Relaxed surfaces of SrPd3 (Pm-3m)

Miller indices refer to the conventional cell with roughly a = 4.2 Å. A slab's termination, or an adsorbate's site, needn't be the most stable one. Unless it was free, the lattice is the bulk crystal's, which may come from another functional.

A (221) slab (24 Pd and 8 Sr atoms), relaxed in r2SCAN with the first 12 atoms held:
32
Lattice="5.9469 0 0 2.9734 8.9203 0 0 0 25.9127" pbc="T T F"
Sr 2.973 6.938 11.204
Pd 5.947 6.938 11.204
Pd 1.487 4.46 11.905
Pd 4.46 4.46 11.905
Pd 2.973 1.982 12.606
Sr 5.947 1.982 12.606
Pd 4.46 8.425 13.307
Pd 7.434 8.425 13.307
Pd 2.973 5.947 14.008
Sr 5.947 5.947 14.008
Pd 1.487 3.469 14.708
Pd 4.46 3.469 14.708
Sr 5.948 7.73 7.914
Pd 1.318 1.252 8.071
Pd 4.631 1.252 8.071
Pd 2.975 7.797 8.537
Pd 4.558 5.507 9.242
Pd 7.338 5.507 9.241
Sr 2.974 3.047 9.651
Pd 5.948 3.125 9.74
Pd 1.612 0.412 10.563
Pd 4.335 0.411 10.563
Sr 2.973 0.973 15.292
Pd 5.947 0.774 15.434
Pd 4.433 7.361 16.172
Pd 7.46 7.361 16.173
Pd 5.946 4.828 16.737
Sr 2.972 4.909 17.087
Pd 1.383 2.388 17.318
Pd 4.562 2.389 17.318
Pd 2.973 0.048 17.935
Sr 2.973 8.896 18.404

A (210) slab (42 Pd and 14 Sr atoms), relaxed in r2SCAN with the first 20 atoms held:
56
Lattice="8.4101 0 0 0 9.4028 0 0 0 28.5639" pbc="T T F"
Pd 0 0.94 12.401
Pd 4.205 0.94 12.401
Pd 2.103 5.642 12.401
Pd 6.308 5.642 12.401
Sr 0 3.761 13.342
Sr 4.205 3.761 13.342
Pd 2.103 8.463 13.342
Pd 6.308 8.463 13.342
Pd 2.103 1.881 14.282
Pd 6.308 1.881 14.282
Pd 0 6.582 14.282
Pd 4.205 6.582 14.282
Sr 0 0 15.222
Sr 4.205 0 15.222
Pd 2.103 4.701 15.222
Pd 6.308 4.701 15.222
Pd 0 2.821 16.163
Pd 4.205 2.821 16.163
Pd 2.103 7.522 16.163
Pd 6.308 7.522 16.163
Sr 8.042 5.917 7.656
Pd 2.282 4.175 8.25
Pd 4.58 6.077 8.436
Pd 3.46 8.56 8.409
Pd 0.555 8.562 8.537
Pd 6.221 8.213 8.635
Sr 0.022 1.899 9.304
Sr 4.251 1.89 9.273
Pd 2.091 6.57 9.447
Pd 6.385 4.828 9.862
Pd 0.615 4.543 10.344
Pd 3.713 4.538 10.482
Pd 2.109 0.007 10.649
Pd 6.337 0.241 10.802
Sr 8.301 7.442 11.292
Sr 4.313 7.468 11.253
Pd 2.115 2.57 11.52
Pd 6.306 2.785 11.507
Pd 6.32 1.191 17.044
Pd 2.101 0.976 17.057
Sr 0.108 5.696 17.311
Sr 4.095 5.722 17.272
Pd 2.132 3.52 17.762
Pd 6.314 3.754 17.915
Pd 7.918 8.626 18.082
Pd 4.82 8.621 18.22
Pd 2.18 8.336 18.701
Pd 6.296 6.594 19.117
Sr 0.046 1.871 19.291
Sr 4.227 1.862 19.26
Pd 2.016 4.951 19.929
Pd 4.76 4.602 20.027
Pd 0.375 7.087 20.128
Pd 7.665 4.604 20.155
Pd 6.487 8.989 20.314
Sr 3.837 7.247 20.908

A (110) slab (15 Pd and 5 Sr atoms), relaxed in r2SCAN:
20
Lattice="4.2051 0 0 0 5.9469 0 0 0 30.2672" pbc="T T F"
Pd 2.103 5.533 8.188
Sr 0 2.99 8.809
Pd 0 0.073 9.52
Pd 2.103 1.452 10.627
Pd 2.103 4.264 10.643
Pd 0 2.797 11.98
Sr 0 5.769 12.266
Pd 2.103 4.238 13.632
Pd 2.103 1.333 13.652
Sr 0 2.788 15.134
Pd 0 5.753 15.134
Pd 2.103 1.333 16.615
Pd 2.103 4.238 16.635
Sr 0 5.769 18.001
Pd 0 2.797 18.287
Pd 2.103 1.452 19.64
Pd 2.103 4.264 19.625
Pd 0 0.073 20.747
Sr 0 2.99 21.458
Pd 2.103 5.533 22.079

A (211) slab (21 Pd and 7 Sr atoms), relaxed in r2SCAN:
28
Lattice="5.9469 0 0 0 7.2834 0 0 0 27.417" pbc="T T F"
Pd 0.108 6.834 7.934
Sr 0.106 2.617 8.428
Pd 3.081 3.152 9.272
Pd 1.452 5.137 9.495
Pd 4.708 5.138 9.494
Sr 3.08 0.198 9.672
Pd 0.107 0.131 10.505
Pd 1.506 2.357 11.219
Pd 4.654 2.356 11.219
Pd 3.08 4.857 11.778
Sr 0.106 4.848 12.139
Pd 1.721 7.227 12.754
Pd 4.439 7.227 12.754
Pd 0.107 2.428 13.708
Sr 3.08 2.428 13.708
Pd 1.721 4.912 14.663
Pd 4.439 4.912 14.663
Sr 0.106 0.008 15.278
Pd 3.08 7.282 15.639
Pd 1.506 2.499 16.198
Pd 4.654 2.499 16.198
Pd 0.107 4.724 16.912
Sr 3.08 4.657 17.745
Pd 1.452 7.002 17.922
Pd 4.708 7.001 17.923
Pd 3.081 1.704 18.145
Sr 0.106 2.238 18.989
Pd 0.108 5.305 19.483
